Relaxed structures from a DFT study of an adlayer of AlF on Al/Ni-terminated NiAl(110)

They can include metastable forms and reference structures, such as a clean host or a free molecule. Learned potentials proposed many of the starting structures, and made any amorphous part.

A slab (Al36F4Ni32), relaxed in rev-vdW-DF2 with the first 32 atoms held:
72
Lattice="9.9787 0 0 -3.3262 9.408 0 0 0 22.5" pbc="T T F"
Ni 0 0 6
Al 2.495 0 6
Ni 4.989 0 6
Al 7.484 0 6
Al -0.832 2.352 6
Ni 1.663 2.352 6
Al 4.158 2.352 6
Ni 6.652 2.352 6
Ni -1.663 4.704 6
Al 0.832 4.704 6
Ni 3.326 4.704 6
Al 5.821 4.704 6
Al -2.495 7.056 6
Ni 0 7.056 6
Al 2.495 7.056 6
Ni 4.989 7.056 6
Al 0.832 1.176 8.037
Ni 3.326 1.176 8.037
Al 5.821 1.176 8.037
Ni 8.316 1.176 8.037
Ni 0 3.528 8.037
Al 2.495 3.528 8.037
Ni 4.989 3.528 8.037
Al 7.484 3.528 8.037
Al -0.832 5.88 8.037
Ni 1.663 5.88 8.037
Al 4.158 5.88 8.037
Ni 6.653 5.88 8.037
Ni -1.663 8.232 8.037
Al 0.832 8.232 8.037
Ni 3.326 8.232 8.037
Al 5.821 8.232 8.037
Ni 6.653 2.352 10.041
Al 0.822 4.707 10.042
Al -2.487 7.046 10.042
Ni 0.001 7.056 10.048
Al 2.488 7.065 10.042
Al -0.82 9.404 10.042
Ni 5.003 0.019 10.058
Al 7.51 0.015 10.077
Al 9.143 2.323 10.078
Ni 1.663 2.351 10.066
Al 4.163 2.381 10.077
Ni 3.323 4.706 10.073
Al 5.796 4.689 10.078
Ni 8.302 4.685 10.058
Ni 4.99 7.055 10.066
Ni -3.322 9.405 10.072
Ni 3.334 1.167 12.012
Ni -0.006 3.536 12.013
Ni 1.613 5.916 11.962
Ni 6.663 5.877 12.013
Ni -1.611 8.196 11.962
Ni 3.317 8.235 12.013
Al 0.916 1.123 12.142
Al 5.837 1.197 12.066
Al 7.47 3.506 12.065
Al 2.411 3.58 12.143
Al 4.082 5.942 12.143
Al 5.899 8.17 12.142
Al -0.848 5.856 12.199
Al 0.849 8.256 12.2
Ni 8.393 1.121 12.278
Ni 4.913 3.583 12.278
Al 4.049 2.181 13.977
Al -0.72 2.521 13.978
Al 5.947 4.864 13.978
Al 4.035 9.246 13.978
F 3.957 2.017 15.619
F -0.618 2.679 15.619
F 6.071 5.006 15.619
F 3.92 9.097 15.619

A slab (Al36F4Ni32), relaxed in rev-vdW-DF2 with the first 32 atoms held:
72
Lattice="9.9787 0 0 -3.3262 9.408 0 0 0 22.5" pbc="T T F"
Ni 0 0 6
Al 2.495 0 6
Ni 4.989 0 6
Al 7.484 0 6
Al -0.832 2.352 6
Ni 1.663 2.352 6
Al 4.158 2.352 6
Ni 6.652 2.352 6
Ni -1.663 4.704 6
Al 0.832 4.704 6
Ni 3.326 4.704 6
Al 5.821 4.704 6
Al -2.495 7.056 6
Ni 0 7.056 6
Al 2.495 7.056 6
Ni 4.989 7.056 6
Al 0.832 1.176 8.037
Ni 3.326 1.176 8.037
Al 5.821 1.176 8.037
Ni 8.316 1.176 8.037
Ni 0 3.528 8.037
Al 2.495 3.528 8.037
Ni 4.989 3.528 8.037
Al 7.484 3.528 8.037
Al -0.832 5.88 8.037
Ni 1.663 5.88 8.037
Al 4.158 5.88 8.037
Ni 6.653 5.88 8.037
Ni -1.663 8.232 8.037
Al 0.832 8.232 8.037
Ni 3.326 8.232 8.037
Al 5.821 8.232 8.037
Ni 0.006 0.008 10.073
Al 2.495 0 10.062
Al 7.484 0 10.052
Ni 1.657 2.344 10.072
Al -0.831 2.352 10.062
Al 4.158 2.352 10.052
Ni 6.658 2.361 10.072
Al 0.832 4.704 10.052
Ni 3.332 4.712 10.072
Al 5.821 4.704 10.062
Ni 8.31 4.695 10.071
Ni 4.984 7.048 10.073
Al -2.495 7.056 10.052
Ni 0.006 7.064 10.072
Al 2.495 7.056 10.062
Ni 1.657 9.399 10.072
Ni 3.322 1.167 12.051
Al 5.821 1.175 12.064
Ni 8.322 1.183 12.051
Ni -0.005 3.52 12.052
Al 2.495 3.527 12.064
Ni 4.996 3.534 12.051
Al -0.831 5.879 12.064
Ni 1.669 5.887 12.051
Ni 6.648 5.872 12.052
Ni -1.657 8.239 12.051
Ni 3.321 8.223 12.051
Al 5.821 8.231 12.065
Al 0.833 1.175 12.223
Al 7.485 3.527 12.224
Al 4.159 5.879 12.223
Al 0.832 8.231 12.224
Al 7.483 0 13.927
Al 4.157 2.352 13.928
Al 0.831 4.704 13.928
Al -2.494 7.056 13.928
F 7.48 0.004 15.579
F 4.154 2.356 15.579
F 0.829 4.707 15.579
F -2.495 7.058 15.579

A slab (Al36F4Ni32), relaxed in rev-vdW-DF2 with the first 32 atoms held:
72
Lattice="9.9787 0 0 -3.3262 9.408 0 0 0 22.5" pbc="T T F"
Ni 0 0 6
Al 2.495 0 6
Ni 4.989 0 6
Al 7.484 0 6
Al -0.832 2.352 6
Ni 1.663 2.352 6
Al 4.158 2.352 6
Ni 6.652 2.352 6
Ni -1.663 4.704 6
Al 0.832 4.704 6
Ni 3.326 4.704 6
Al 5.821 4.704 6
Al -2.495 7.056 6
Ni 0 7.056 6
Al 2.495 7.056 6
Ni 4.989 7.056 6
Al 0.832 1.176 8.037
Ni 3.326 1.176 8.037
Al 5.821 1.176 8.037
Ni 8.316 1.176 8.037
Ni 0 3.528 8.037
Al 2.495 3.528 8.037
Ni 4.989 3.528 8.037
Al 7.484 3.528 8.037
Al -0.832 5.88 8.037
Ni 1.663 5.88 8.037
Al 4.158 5.88 8.037
Ni 6.653 5.88 8.037
Ni -1.663 8.232 8.037
Al 0.832 8.232 8.037
Ni 3.326 8.232 8.037
Al 5.821 8.232 8.037
Al -0.833 2.353 10.047
Al 4.157 2.353 10.047
Al -2.496 7.057 10.047
Al 2.494 7.057 10.047
Ni -0.001 0.001 10.078
Al 2.493 0.001 10.06
Ni 4.988 0.001 10.078
Al 7.483 0.001 10.06
Ni 1.662 2.353 10.078
Ni 6.651 2.353 10.079
Al 0.83 4.705 10.06
Ni 3.325 4.705 10.079
Al 5.819 4.705 10.06
Ni 8.314 4.705 10.079
Ni -0.001 7.057 10.078
Ni 4.988 7.057 10.079
Al 0.904 1.125 12.138
Al 5.894 1.125 12.138
Ni 3.356 1.223 12.052
Ni 8.345 1.224 12.052
Ni -0.034 3.484 12.052
Ni 4.954 3.484 12.053
Al 2.417 3.583 12.138
Al 7.406 3.583 12.138
Al -0.759 5.829 12.138
Al 4.231 5.828 12.137
Ni 1.693 5.927 12.052
Ni 6.683 5.928 12.052
Ni -1.697 8.189 12.052
Ni 3.292 8.188 12.052
Al 0.754 8.287 12.138
Al 5.744 8.287 12.138
Al 4.154 2.352 13.951
Al 9.144 2.355 13.951
Al 2.492 7.057 13.951
Al 7.481 7.059 13.951
F 4.152 2.35 15.602
F 9.141 2.357 15.602
F 2.493 7.055 15.602
F 7.479 7.06 15.602

A slab (Al38F6Ni32), relaxed in rev-vdW-DF2 with the first 32 atoms held:
76
Lattice="9.9787 0 0 -3.3262 9.408 0 0 0 22.5" pbc="T T F"
Ni 0 0 6
Al 2.495 0 6
Ni 4.989 0 6
Al 7.484 0 6
Al -0.832 2.352 6
Ni 1.663 2.352 6
Al 4.158 2.352 6
Ni 6.652 2.352 6
Ni -1.663 4.704 6
Al 0.832 4.704 6
Ni 3.326 4.704 6
Al 5.821 4.704 6
Al -2.495 7.056 6
Ni 0 7.056 6
Al 2.495 7.056 6
Ni 4.989 7.056 6
Al 0.832 1.176 8.037
Ni 3.326 1.176 8.037
Al 5.821 1.176 8.037
Ni 8.316 1.176 8.037
Ni 0 3.528 8.037
Al 2.495 3.528 8.037
Ni 4.989 3.528 8.037
Al 7.484 3.528 8.037
Al -0.832 5.88 8.037
Ni 1.663 5.88 8.037
Al 4.158 5.88 8.037
Ni 6.653 5.88 8.037
Ni -1.663 8.232 8.037
Al 0.832 8.232 8.037
Ni 3.326 8.232 8.037
Al 5.821 8.232 8.037
Ni 1.668 2.387 10.036
Al 4.138 2.369 10.045
Ni 6.665 2.392 10.047
Ni 1.611 9.376 10.021
Al 4.139 9.404 10.049
Ni 6.588 9.389 9.981
Al 9.119 2.373 10.062
Ni -1.669 4.728 10.1
Al 0.825 4.707 10.112
Ni 3.333 4.717 10.111
Al 5.817 4.706 10.096
Ni 0.021 7.047 10.106
Al -2.459 7.085 10.106
Al 2.522 7.069 10.068
Ni 5.009 7.057 10.086
Al -0.855 9.378 10.061
Al 0.797 1.146 11.865
Al 5.794 1.166 11.896
Ni 3.278 1.19 12.064
Ni 8.252 1.165 12.145
Ni -0.106 3.449 12.145
Ni 4.898 3.466 12.142
Ni 6.712 5.92 12.074
Ni 1.765 5.968 12.075
Al 5.825 8.263 12.102
Al 2.398 3.569 12.181
Al 7.408 3.555 12.221
Al -0.734 5.833 12.183
Al 4.256 5.854 12.168
Al 0.836 8.275 12.161
Ni 3.325 8.273 12.177
Ni -1.576 8.26 12.366
Al 4.375 2.123 14.004
Al -0.333 1.983 14.087
Al 2.61 7.042 14.14
Al 7.443 6.965 14.052
Al 7.178 0.425 14.187
Al 1.933 0.494 14.155
F 5.785 1.395 14.941
F 3.217 1.403 15.22
F 3.504 8.37 15.178
F 8.386 1.257 15.281
F 1.999 6.221 15.457
F 7.16 6.726 15.676

A slab (Al38F6Ni32), relaxed in rev-vdW-DF2 with the first 32 atoms held:
76
Lattice="9.9787 0 0 -3.3262 9.408 0 0 0 22.5" pbc="T T F"
Ni 0 0 6
Al 2.495 0 6
Ni 4.989 0 6
Al 7.484 0 6
Al -0.832 2.352 6
Ni 1.663 2.352 6
Al 4.158 2.352 6
Ni 6.652 2.352 6
Ni -1.663 4.704 6
Al 0.832 4.704 6
Ni 3.326 4.704 6
Al 5.821 4.704 6
Al -2.495 7.056 6
Ni 0 7.056 6
Al 2.495 7.056 6
Ni 4.989 7.056 6
Al 0.832 1.176 8.037
Ni 3.326 1.176 8.037
Al 5.821 1.176 8.037
Ni 8.316 1.176 8.037
Ni 0 3.528 8.037
Al 2.495 3.528 8.037
Ni 4.989 3.528 8.037
Al 7.484 3.528 8.037
Al -0.832 5.88 8.037
Ni 1.663 5.88 8.037
Al 4.158 5.88 8.037
Ni 6.653 5.88 8.037
Ni -1.663 8.232 8.037
Al 0.832 8.232 8.037
Ni 3.326 8.232 8.037
Al 5.821 8.232 8.037
Al 7.511 0.007 10.036
Ni 6.685 2.378 10.013
Al 0.829 4.712 10.03
Al 2.49 7.06 10.049
Ni 1.65 9.397 10.021
Al 2.511 0.006 10.1
Ni 1.67 2.342 10.086
Al 9.147 2.33 10.064
Al 4.148 2.371 10.062
Ni 3.328 4.708 10.063
Al 5.798 4.701 10.109
Ni 8.3 4.697 10.066
Ni 4.984 7.046 10.076
Al 7.476 7.033 10.09
Ni -0.024 7.068 10.082
Ni -3.294 9.397 10.088
Al 5.824 1.188 11.917
Ni -0.004 3.549 11.989
Ni 1.66 5.886 11.966
Ni 3.329 8.277 12.016
Al 0.834 1.175 12.099
Al 7.463 3.54 12.091
Al 5.809 8.237 12.074
Ni 8.262 1.15 12.228
Ni 3.406 1.232 12.172
Ni 4.873 3.496 12.234
Al 2.415 3.559 12.168
Al -0.796 5.829 12.158
Al 4.087 5.937 12.186
Ni 6.57 5.861 12.199
Ni -1.606 8.176 12.153
Al 0.899 8.217 12.174
Al -0.719 2.483 13.929
Al 2.37 0.134 14.042
Al 7.403 7.103 14.075
Al 3.895 9.382 14.062
Al 5.848 4.595 14.157
Al 4.608 2.126 14.253
F 5.902 0.962 14.931
F -1.788 8.349 15.233
F 3.295 1.167 15.259
F 6.726 5.922 15.29
F 4.681 8.627 15.344
F -0.669 2.633 15.591

A slab (Al40F8Ni32), relaxed in rev-vdW-DF2 with the first 32 atoms held:
80
Lattice="9.9787 0 0 -3.3262 9.408 0 0 0 22.5" pbc="T T F"
Ni 0 0 6
Al 2.495 0 6
Ni 4.989 0 6
Al 7.484 0 6
Al -0.832 2.352 6
Ni 1.663 2.352 6
Al 4.158 2.352 6
Ni 6.652 2.352 6
Ni -1.663 4.704 6
Al 0.832 4.704 6
Ni 3.326 4.704 6
Al 5.821 4.704 6
Al -2.495 7.056 6
Ni 0 7.056 6
Al 2.495 7.056 6
Ni 4.989 7.056 6
Al 0.832 1.176 8.037
Ni 3.326 1.176 8.037
Al 5.821 1.176 8.037
Ni 8.316 1.176 8.037
Ni 0 3.528 8.037
Al 2.495 3.528 8.037
Ni 4.989 3.528 8.037
Al 7.484 3.528 8.037
Al -0.832 5.88 8.037
Ni 1.663 5.88 8.037
Al 4.158 5.88 8.037
Ni 6.653 5.88 8.037
Ni -1.663 8.232 8.037
Al 0.832 8.232 8.037
Ni 3.326 8.232 8.037
Al 5.821 8.232 8.037
Al 7.476 7.062 10.048
Al 2.495 0.006 10.077
Al 7.476 0.006 10.065
Ni 1.659 2.38 10.06
Al 4.15 2.357 10.08
Ni 6.67 2.382 10.065
Al 9.142 2.358 10.088
Al 0.828 4.707 10.069
Ni 3.298 4.698 10.061
Al 5.815 4.702 10.076
Ni 8.293 4.68 10.053
Ni 0.015 7.085 10.053
Al 2.487 7.059 10.088
Ni 4.985 7.077 10.063
Ni 1.642 9.38 10.066
Ni 6.632 9.406 10.062
Al 0.834 1.158 11.992
Al 5.807 1.186 11.974
Al -0.833 5.881 11.952
Al 4.176 5.883 11.993
Al 2.505 3.52 12.123
Ni 6.679 5.906 12.115
Ni -1.679 8.199 12.115
Al 5.81 8.24 12.119
Ni 3.361 1.139 12.181
Ni 8.273 1.178 12.167
Ni -0.001 3.548 12.19
Ni 5.037 3.509 12.172
Al 7.498 3.546 12.201
Ni 1.643 5.873 12.189
Al 0.819 8.213 12.202
Ni 3.31 8.272 12.167
Al 7.15 0.237 14.212
Al 2.086 0.526 14.226
Al -0.266 1.992 14.194
Al 4.345 2.224 14.222
Al 0.524 4.922 14.204
Al 5.184 4.91 14.227
Al 3.021 6.646 14.192
Al -2.222 6.86 14.171
F -0.85 5.89 14.945
F 5.799 1.191 14.976
F 8.45 1.075 15.248
F 6.516 5.979 15.181
F 3.469 8.139 15.249
F -1.802 8.323 15.181
F 0.109 3.47 15.286
F 1.752 5.803 15.285

A slab (Al40F8Ni32), relaxed in rev-vdW-DF2 with the first 32 atoms held:
80
Lattice="9.9787 0 0 -3.3262 9.408 0 0 0 22.5" pbc="T T F"
Ni 0 0 6
Al 2.495 0 6
Ni 4.989 0 6
Al 7.484 0 6
Al -0.832 2.352 6
Ni 1.663 2.352 6
Al 4.158 2.352 6
Ni 6.652 2.352 6
Ni -1.663 4.704 6
Al 0.832 4.704 6
Ni 3.326 4.704 6
Al 5.821 4.704 6
Al -2.495 7.056 6
Ni 0 7.056 6
Al 2.495 7.056 6
Ni 4.989 7.056 6
Al 0.832 1.176 8.037
Ni 3.326 1.176 8.037
Al 5.821 1.176 8.037
Ni 8.316 1.176 8.037
Ni 0 3.528 8.037
Al 2.495 3.528 8.037
Ni 4.989 3.528 8.037
Al 7.484 3.528 8.037
Al -0.832 5.88 8.037
Ni 1.663 5.88 8.037
Al 4.158 5.88 8.037
Ni 6.653 5.88 8.037
Ni -1.663 8.232 8.037
Al 0.832 8.232 8.037
Ni 3.326 8.232 8.037
Al 5.821 8.232 8.037
Ni 1.68 2.374 10.036
Ni 8.295 4.68 10.05
Ni 0.015 7.069 10.036
Ni 6.645 9.394 10.047
Al 7.492 0.023 10.08
Al 4.155 2.348 10.081
Ni 6.651 2.377 10.065
Al 9.137 2.355 10.094
Al 0.832 4.696 10.073
Ni 3.31 4.688 10.084
Al 5.824 4.708 10.076
Al 2.489 7.045 10.067
Al -2.493 7.065 10.068
Ni 5.002 7.086 10.063
Al -0.836 9.398 10.065
Ni 1.649 9.389 10.069
Al -0.828 5.883 11.949
Al 5.796 1.149 12.026
Al 0.833 1.198 11.954
Al 4.192 5.888 12.003
Ni 3.283 1.137 12.114
Ni 5.005 3.507 12.135
Ni 6.69 5.909 12.133
Ni 3.316 8.227 12.051
Ni 0.017 3.544 12.209
Al 2.512 3.499 12.165
Al 7.484 3.553 12.164
Ni 1.654 5.873 12.182
Ni -1.668 8.245 12.222
Al 0.832 8.199 12.154
Al 5.811 8.249 12.153
Ni 8.338 1.163 12.258
Al 2.194 0.267 14.201
Al -0.593 2.123 14.197
Al 0.532 4.921 14.199
Al 5.241 4.927 14.233
Al 3.013 6.677 14.178
Al -2.2 6.851 14.193
Al 7.033 0.52 14.278
Al 4.852 2.175 14.298
F -0.829 5.894 14.94
F 0.804 1.187 14.97
F 3.329 8.216 15.14
F 3.453 1.125 15.19
F 6.537 6.021 15.219
F -0.015 3.534 15.292
F 1.771 5.776 15.278
F -1.641 8.255 15.281

A slab (Al40F8Ni32), relaxed in rev-vdW-DF2 with the first 32 atoms held:
80
Lattice="9.9787 0 0 -3.3262 9.408 0 0 0 22.5" pbc="T T F"
Ni 0 0 6
Al 2.495 0 6
Ni 4.989 0 6
Al 7.484 0 6
Al -0.832 2.352 6
Ni 1.663 2.352 6
Al 4.158 2.352 6
Ni 6.652 2.352 6
Ni -1.663 4.704 6
Al 0.832 4.704 6
Ni 3.326 4.704 6
Al 5.821 4.704 6
Al -2.495 7.056 6
Ni 0 7.056 6
Al 2.495 7.056 6
Ni 4.989 7.056 6
Al 0.832 1.176 8.037
Ni 3.326 1.176 8.037
Al 5.821 1.176 8.037
Ni 8.316 1.176 8.037
Ni 0 3.528 8.037
Al 2.495 3.528 8.037
Ni 4.989 3.528 8.037
Al 7.484 3.528 8.037
Al -0.832 5.88 8.037
Ni 1.663 5.88 8.037
Al 4.158 5.88 8.037
Ni 6.653 5.88 8.037
Ni -1.663 8.232 8.037
Al 0.832 8.232 8.037
Ni 3.326 8.232 8.037
Al 5.821 8.232 8.037
Ni 0.015 0.021 10.026
Ni 1.663 2.352 9.989
Ni 3.311 4.683 10.027
Ni 4.989 7.056 9.976
Al 7.467 0.009 10.058
Al 4.167 2.332 10.097
Ni 6.652 2.352 10.104
Al 9.137 2.372 10.097
Al 0.809 4.706 10.097
Al 5.838 4.696 10.058
Ni 8.309 4.709 10.145
Al -2.481 7.043 10.058
Ni 0 7.056 10.104
Al 2.481 7.069 10.058
Al -0.809 9.406 10.097
Ni 1.67 9.403 10.145
Al 4.17 5.897 11.925
Al 5.809 8.215 11.925
Al 0.825 1.168 11.991
Al 2.5 3.537 11.991
Ni 8.289 1.131 12.137
Ni 5.015 3.573 12.137
Ni 1.697 5.919 12.137
Ni -1.697 8.193 12.137
Ni 3.375 1.141 12.25
Al 5.819 1.202 12.19
Al 7.486 3.502 12.19
Al -0.806 5.887 12.19
Ni 6.643 5.887 12.19
Al 0.806 8.225 12.19
Ni 3.335 8.226 12.189
Ni -0.049 3.562 12.251
Al 2.046 0.43 14.207
Al -0.276 2.073 14.211
Al 3.602 2.63 14.208
Al 1.28 4.274 14.21
Al 5.556 4.867 14.169
Al 2.736 6.861 14.168
Al 7.241 7.25 14.169
Al 4.422 9.245 14.168
F 4.176 5.907 14.863
F 5.801 8.205 14.863
F 8.304 1.226 15.231
F 4.998 3.477 15.231
F 6.775 5.793 15.246
F 1.611 5.874 15.231
F -1.612 8.24 15.23
F 3.202 8.32 15.244

A slab (Al40F8Ni32), relaxed in rev-vdW-DF2 with the first 32 atoms held:
80
Lattice="9.9787 0 0 -3.3262 9.408 0 0 0 22.5" pbc="T T F"
Ni 0 0 6
Al 2.495 0 6
Ni 4.989 0 6
Al 7.484 0 6
Al -0.832 2.352 6
Ni 1.663 2.352 6
Al 4.158 2.352 6
Ni 6.652 2.352 6
Ni -1.663 4.704 6
Al 0.832 4.704 6
Ni 3.326 4.704 6
Al 5.821 4.704 6
Al -2.495 7.056 6
Ni 0 7.056 6
Al 2.495 7.056 6
Ni 4.989 7.056 6
Al 0.832 1.176 8.037
Ni 3.326 1.176 8.037
Al 5.821 1.176 8.037
Ni 8.316 1.176 8.037
Ni 0 3.528 8.037
Al 2.495 3.528 8.037
Ni 4.989 3.528 8.037
Al 7.484 3.528 8.037
Al -0.832 5.88 8.037
Ni 1.663 5.88 8.037
Al 4.158 5.88 8.037
Ni 6.653 5.88 8.037
Ni -1.663 8.232 8.037
Al 0.832 8.232 8.037
Ni 3.326 8.232 8.037
Al 5.821 8.232 8.037
Ni 1.638 2.322 10.044
Ni 4.97 7.023 10.045
Ni -0.004 7.05 10.033
Ni 0.007 0.03 10.058
Ni 4.989 -0.001 10.067
Al 4.156 2.344 10.052
Ni 6.646 2.342 10.076
Al -0.832 2.351 10.076
Ni -1.647 4.727 10.086
Al 0.837 4.719 10.076
Ni 3.353 4.721 10.058
Al 5.821 4.704 10.076
Al 2.49 7.045 10.096
Al -2.482 7.066 10.076
Al -0.84 9.4 10.097
Al 4.151 9.404 10.052
Al 2.478 3.519 11.95
Al 7.485 3.529 12.001
Al 5.819 8.213 11.951
Al 0.844 8.25 12.025
Ni 3.329 1.209 12.122
Al 5.821 1.175 12.116
Ni 0.034 3.521 12.139
Al -0.823 5.891 12.118
Ni 6.635 5.91 12.139
Ni 3.356 8.245 12.122
Ni 8.317 1.114 12.154
Al 0.836 1.184 12.195
Ni 4.931 3.509 12.153
Al 4.165 5.887 12.195
Ni 1.696 5.873 12.26
Ni -1.681 8.26 12.26
Al 8.686 2.676 14.109
Al 6.28 4.376 14.108
Al 3.829 2.566 14.188
Al 1.108 4.547 14.185
Al 7.244 7.264 14.186
Al 4.471 9.171 14.188
Al 1.814 7.289 14.298
Al -0.385 8.84 14.3
F 2.474 3.549 14.981
F 5.848 8.22 14.981
F 3.454 1.096 15.194
F 8.187 1.262 15.241
F 5.114 3.433 15.24
F -0.155 3.622 15.248
F 6.791 5.763 15.247
F 3.209 8.328 15.195

A slab (Al41F9Ni32), relaxed in rev-vdW-DF2 with the first 32 atoms held:
82
Lattice="9.9787 0 0 -3.3262 9.408 0 0 0 22.5" pbc="T T F"
Ni 0 0 6
Al 2.495 0 6
Ni 4.989 0 6
Al 7.484 0 6
Al -0.832 2.352 6
Ni 1.663 2.352 6
Al 4.158 2.352 6
Ni 6.652 2.352 6
Ni -1.663 4.704 6
Al 0.832 4.704 6
Ni 3.326 4.704 6
Al 5.821 4.704 6
Al -2.495 7.056 6
Ni 0 7.056 6
Al 2.495 7.056 6
Ni 4.989 7.056 6
Al 0.832 1.176 8.037
Ni 3.326 1.176 8.037
Al 5.821 1.176 8.037
Ni 8.316 1.176 8.037
Ni 0 3.528 8.037
Al 2.495 3.528 8.037
Ni 4.989 3.528 8.037
Al 7.484 3.528 8.037
Al -0.832 5.88 8.037
Ni 1.663 5.88 8.037
Al 4.158 5.88 8.037
Ni 6.653 5.88 8.037
Ni -1.663 8.232 8.037
Al 0.832 8.232 8.037
Ni 3.326 8.232 8.037
Al 5.821 8.232 8.037
Al 4.13 2.358 10.043
Ni -1.633 4.699 10.041
Ni 4.971 7.064 10.047
Al 2.483 0 10.067
Ni 4.997 0.031 10.067
Al 7.475 0.012 10.059
Ni 1.619 2.318 10.057
Al 9.121 2.325 10.069
Ni 6.622 2.362 10.06
Al 0.836 4.706 10.065
Al 5.829 4.726 10.103
Ni 3.378 4.768 10.101
Ni -0.012 7.032 10.087
Al 7.489 7.022 10.139
Al 2.51 7.08 10.055
Ni 6.652 9.394 10.055
Al 2.412 3.569 11.953
Al 7.435 3.564 11.978
Al 5.865 8.197 12.006
Al 0.848 8.258 11.987
Ni 3.259 1.228 12.147
Al 5.804 1.189 12.126
Ni -0.04 3.43 12.12
Ni 1.768 5.938 12.104
Ni 8.286 1.09 12.179
Al 0.803 1.166 12.183
Ni 4.846 3.437 12.155
Al -0.733 5.902 12.151
Al 4.27 5.889 12.219
Ni 3.39 8.244 12.174
Ni -1.635 8.314 12.173
Ni 6.901 6.084 12.713
Al 5.944 4.354 14.02
Al 8.651 2.553 14.092
Al 0.978 4.7 14.109
Al 2.041 7.461 14.136
Al -0.154 9.301 14.143
Al 3.702 2.714 14.196
Al 4.443 9.179 14.219
Al -2.614 7.724 14.389
Al -1.612 5.093 14.622
F 2.22 3.53 14.942
F 5.828 8.34 15.13
F 3.714 1.271 15.295
F 8.052 1.255 15.293
F 4.862 3.649 15.33
F 1.723 6.064 15.255
F 3.199 8.369 15.299
F -1.566 8.979 15.258
F -2.058 6.561 15.704

A slab (Al41F9Ni32), relaxed in rev-vdW-DF2 with the first 32 atoms held:
82
Lattice="9.9787 0 0 -3.3262 9.408 0 0 0 22.5" pbc="T T F"
Ni 0 0 6
Al 2.495 0 6
Ni 4.989 0 6
Al 7.484 0 6
Al -0.832 2.352 6
Ni 1.663 2.352 6
Al 4.158 2.352 6
Ni 6.652 2.352 6
Ni -1.663 4.704 6
Al 0.832 4.704 6
Ni 3.326 4.704 6
Al 5.821 4.704 6
Al -2.495 7.056 6
Ni 0 7.056 6
Al 2.495 7.056 6
Ni 4.989 7.056 6
Al 0.832 1.176 8.037
Ni 3.326 1.176 8.037
Al 5.821 1.176 8.037
Ni 8.316 1.176 8.037
Ni 0 3.528 8.037
Al 2.495 3.528 8.037
Ni 4.989 3.528 8.037
Al 7.484 3.528 8.037
Al -0.832 5.88 8.037
Ni 1.663 5.88 8.037
Al 4.158 5.88 8.037
Ni 6.653 5.88 8.037
Ni -1.663 8.232 8.037
Al 0.832 8.232 8.037
Ni 3.326 8.232 8.037
Al 5.821 8.232 8.037
Al 9.149 2.325 10.047
Al 4.169 2.355 10.042
Ni 3.375 4.722 10.021
Al 5.828 4.686 10.05
Al 7.489 7.03 10.027
Ni 0.042 0.019 10.062
Al 2.519 0.017 10.095
Ni 1.653 2.349 10.079
Ni 6.636 2.304 10.077
Ni -1.63 4.709 10.065
Al 0.84 4.734 10.087
Ni 4.941 7.001 10.07
Ni 0.01 7.081 10.113
Ni 1.675 9.398 10.093
Al 4.169 9.393 10.055
Al 2.482 7.044 10.159
Al 2.466 3.634 11.948
Al 5.873 8.168 11.938
Al 7.482 3.497 11.971
Ni 3.38 1.341 12.143
Ni -0.009 3.411 12.098
Ni 4.949 3.56 12.15
Al -0.852 5.801 12.116
Ni 6.624 5.832 12.092
Ni -1.711 8.168 12.051
Al 0.887 8.284 12.134
Ni 8.374 1.115 12.163
Al 0.877 1.151 12.197
Al 5.843 1.184 12.159
Al 4.125 5.882 12.214
Ni 3.474 8.312 12.208
Ni 1.591 5.97 12.655
Al -0.598 9.392 13.987
Al 8.61 2.678 14.128
Al 6.257 4.25 14.123
Al 0.97 4.27 14.12
Al 7.384 7.01 14.145
Al 3.804 2.631 14.193
Al 2.608 7.443 14.217
Al 4.856 9.24 14.213
Al -0.005 6.924 14.541
F 2.428 3.569 15.018
F 6.251 8.263 14.951
F 6.544 5.68 15.223
F 3.393 1.187 15.276
F 8.396 1.266 15.326
F 5.081 3.367 15.287
F -0.182 3.496 15.318
F 3.702 8.4 15.352
F 1.529 7.177 15.675

A slab (Al41F9Ni32), relaxed in rev-vdW-DF2 with the first 32 atoms held:
82
Lattice="9.9787 0 0 -3.3262 9.408 0 0 0 22.5" pbc="T T F"
Ni 0 0 6
Al 2.495 0 6
Ni 4.989 0 6
Al 7.484 0 6
Al -0.832 2.352 6
Ni 1.663 2.352 6
Al 4.158 2.352 6
Ni 6.652 2.352 6
Ni -1.663 4.704 6
Al 0.832 4.704 6
Ni 3.326 4.704 6
Al 5.821 4.704 6
Al -2.495 7.056 6
Ni 0 7.056 6
Al 2.495 7.056 6
Ni 4.989 7.056 6
Al 0.832 1.176 8.037
Ni 3.326 1.176 8.037
Al 5.821 1.176 8.037
Ni 8.316 1.176 8.037
Ni 0 3.528 8.037
Al 2.495 3.528 8.037
Ni 4.989 3.528 8.037
Al 7.484 3.528 8.037
Al -0.832 5.88 8.037
Ni 1.663 5.88 8.037
Al 4.158 5.88 8.037
Ni 6.653 5.88 8.037
Ni -1.663 8.232 8.037
Al 0.832 8.232 8.037
Ni 3.326 8.232 8.037
Al 5.821 8.232 8.037
Al 7.487 0.04 10.034
Ni 1.662 2.359 10.024
Ni -1.645 4.708 10.05
Al 5.849 4.755 10.03
Ni -0.016 7.069 10.025
Ni 6.648 9.395 10.044
Al 4.142 2.3 10.081
Al -0.825 2.37 10.06
Ni 6.66 2.377 10.063
Al 0.874 4.695 10.131
Ni 3.339 4.668 10.124
Al 2.485 7.011 10.107
Ni 4.972 7.094 10.067
Al 7.476 7.057 10.069
Ni 1.649 9.348 10.106
Al -0.826 9.389 10.091
Ni 5.067 3.613 11.931
Al 0.854 1.139 11.96
Al -0.764 5.823 11.988
Ni 3.453 8.3 12.011
Ni 8.345 1.22 12.141
Al 5.762 1.282 12.053
Al 7.505 3.551 12.137
Al 4.144 5.949 12.095
Al 0.821 8.082 12.13
Al 5.845 8.253 12.143
Al 2.562 3.339 12.15
Ni 0.003 3.447 12.228
Ni 6.689 5.91 12.195
Ni -1.704 8.142 12.216
Ni 3.287 0.952 12.322
Ni 1.718 5.574 12.624
Al 7.162 0.238 14.02
Al 5.63 4.645 14.058
Al 2.43 7.394 14.057
Al -0.67 1.976 14.185
Al -2.212 6.636 14.228
Al 1.905 0.043 14.251
Al 4.645 0.397 14.306
Al 0.329 4.618 14.328
Al 3.15 4.872 14.629
F 0.784 1.235 15.029
F -0.712 5.918 15.075
F 8.232 0.947 15.315
F -0.697 3.383 15.305
F 6.696 5.593 15.294
F -2.137 8.085 15.31
F 3.224 0.361 15.491
F 1.682 4.257 15.55
F 3.021 6.505 15.556
